Relaxed structures: Pm-3m ScPt3(100) on Pm-3m PbTiO3(100)

1 cell of ScPt3(100) on 1 of PbTiO3(100), with [001] along [010]; the film is strained by −1.1% and −1.1% in the plane and +1.3% along its normal. The learned potential PET-MAD placed the film on the substrate, for up to three pairs of terminations. DFT then relaxed up to 6 Å on each side of the interface, with the rest of the substrate held and the rest of the film rigid, and the same atoms of each slab alone.

The interface (15 O, 5 Pb, 9 Pt, 3 Sc and 5 Ti atoms), relaxed in r2SCAN+rVV10:
37
Lattice="3.9296 0 0 0 3.9296 0 0 0 43.2" pbc="T T F"
Pb 0.438 0.048 6.642
O 1.829 1.958 6.627
O 3.89 1.934 8.548
Ti 2.093 1.986 8.501
O 1.842 3.921 8.51
O 1.879 1.951 10.524
Pb 0.21 0.032 10.556
O 1.965 0 12.484
O 0 1.965 12.484
Ti 1.965 1.965 12.484
Pb 0 0 14.449
O 1.965 1.965 14.449
O 1.965 0 16.414
O 0 1.965 16.414
Ti 1.965 1.965 16.414
Pb 0 0 18.379
O 1.965 1.965 18.379
O 2.028 0.034 20.344
Ti 1.909 1.907 20.347
O 0.036 2.027 20.343
O 2.05 2.046 22.315
Pb 3.773 3.764 22.266
O 2.172 0.059 24.379
Ti 1.94 1.939 24.356
O 0.065 2.182 24.372
Sc 3.761 3.739 26.026
Pt 1.887 1.869 26.846
Pt 3.855 1.864 28.646
Pt 1.886 3.836 28.648
Pt 1.884 1.861 30.648
Sc 3.849 3.826 30.648
Pt 3.845 1.856 32.642
Pt 1.88 3.821 32.641
Pt 1.879 1.857 34.625
Sc 3.846 3.821 34.686
Pt 3.844 1.856 36.568
Pt 1.878 3.82 36.568

The strained slab of Pm-3m ScPt3(100) alone (9 Pt and 3 Sc atoms), relaxed in r2SCAN+rVV10:
12
Lattice="3.9296 0 0 0 3.9296 0 0 0 23.04" pbc="T T F"
Pt 1.909 1.89 6.645
Sc 3.874 3.854 6.601
Pt 3.874 1.89 8.594
Pt 1.909 3.854 8.594
Pt 1.909 1.889 10.58
Sc 3.874 3.854 10.604
Pt 3.874 1.889 12.589
Pt 1.909 3.854 12.588
Pt 1.908 1.89 14.572
Sc 3.876 3.855 14.633
Pt 3.873 1.889 16.515
Pt 1.907 3.854 16.515

The interface (15 O, 5 Pb, 9 Pt, 3 Sc and 5 Ti atoms), relaxed in r2SCAN+rVV10:
37
Lattice="3.9296 0 0 0 3.9296 0 0 0 43.2" pbc="T T F"
O 2.028 0.051 6.564
O 0.057 2.022 6.559
Ti 1.885 1.895 6.704
Pb 3.807 3.829 8.395
O 2.018 2.011 8.528
O 2.021 0.035 10.528
Ti 1.895 1.903 10.549
O 0.043 2.012 10.527
Pb 0 0 12.469
O 1.965 1.965 12.469
O 1.965 0 14.434
O 0 1.965 14.434
Ti 1.965 1.965 14.434
Pb 0 0 16.398
O 1.965 1.965 16.398
O 1.965 0 18.363
O 0 1.965 18.363
Ti 1.965 1.965 18.363
O 1.933 1.999 20.327
Pb 0.077 3.852 20.317
O 1.947 0.018 22.278
Ti 2.019 1.912 22.294
O 3.913 1.985 22.278
Pb 0.044 3.887 24.158
O 1.952 1.981 24.295
Sc 1.975 1.959 26.321
Pt 0.011 3.923 26.823
Pt 0.012 1.957 28.675
Pt 1.977 3.922 28.675
Sc 1.977 1.958 30.672
Pt 0.012 3.923 30.666
Pt 0.011 1.958 32.665
Pt 1.976 3.923 32.666
Pt 0.011 3.923 34.649
Sc 1.978 1.958 34.709
Pt 0.009 1.957 36.592
Pt 1.975 3.922 36.592

The interface (15 O, 5 Pb, 9 Pt, 3 Sc and 5 Ti atoms), relaxed in r2SCAN+rVV10:
37
Lattice="3.9296 0 0 0 3.9296 0 0 0 43.2" pbc="T T F"
Pb 0.438 0.048 6.718
O 1.829 1.958 6.704
O 3.89 1.934 8.625
Ti 2.093 1.986 8.578
O 1.842 3.921 8.587
Pb 0.21 0.032 10.633
O 1.879 1.951 10.6
O 1.965 0 12.561
O 0 1.965 12.561
Ti 1.965 1.965 12.561
Pb 0 0 14.526
O 1.965 1.965 14.526
O 1.965 0 16.49
O 0 1.965 16.49
Ti 1.965 1.965 16.49
Pb 0 0 18.455
O 1.965 1.965 18.455
O 0.031 1.962 20.407
Ti 1.907 1.968 20.407
O 2.011 3.927 20.409
O 2.017 1.964 22.382
Pb 3.813 3.927 22.398
O 0.016 1.962 24.264
Ti 1.912 1.956 24.313
O 1.977 3.929 24.256
Pt 3.807 1.942 26.467
Pt 1.868 3.902 26.464
Sc 3.865 3.913 28.399
Pt 1.918 1.952 28.49
Pt 3.892 1.952 30.456
Pt 1.922 3.918 30.457
Pt 1.927 1.954 32.456
Sc 3.89 3.917 32.459
Pt 3.892 1.952 34.474
Pt 1.926 3.918 34.474
Pt 1.925 1.951 36.445
Sc 3.891 3.917 36.541

The strained slab of Pm-3m ScPt3(100) alone (9 Pt and 3 Sc atoms), relaxed in r2SCAN+rVV10:
12
Lattice="3.9296 0 0 0 3.9296 0 0 0 23.04" pbc="T T F"
Pt 3.877 1.94 6.532
Pt 1.912 3.905 6.531
Pt 1.912 1.941 8.448
Sc 3.876 3.906 8.385
Pt 3.877 1.941 10.436
Pt 1.912 3.906 10.436
Pt 1.913 1.942 12.43
Sc 3.876 3.905 12.434
Pt 3.878 1.94 14.448
Pt 1.912 3.907 14.448
Pt 1.911 1.939 16.42
Sc 3.876 3.905 16.515
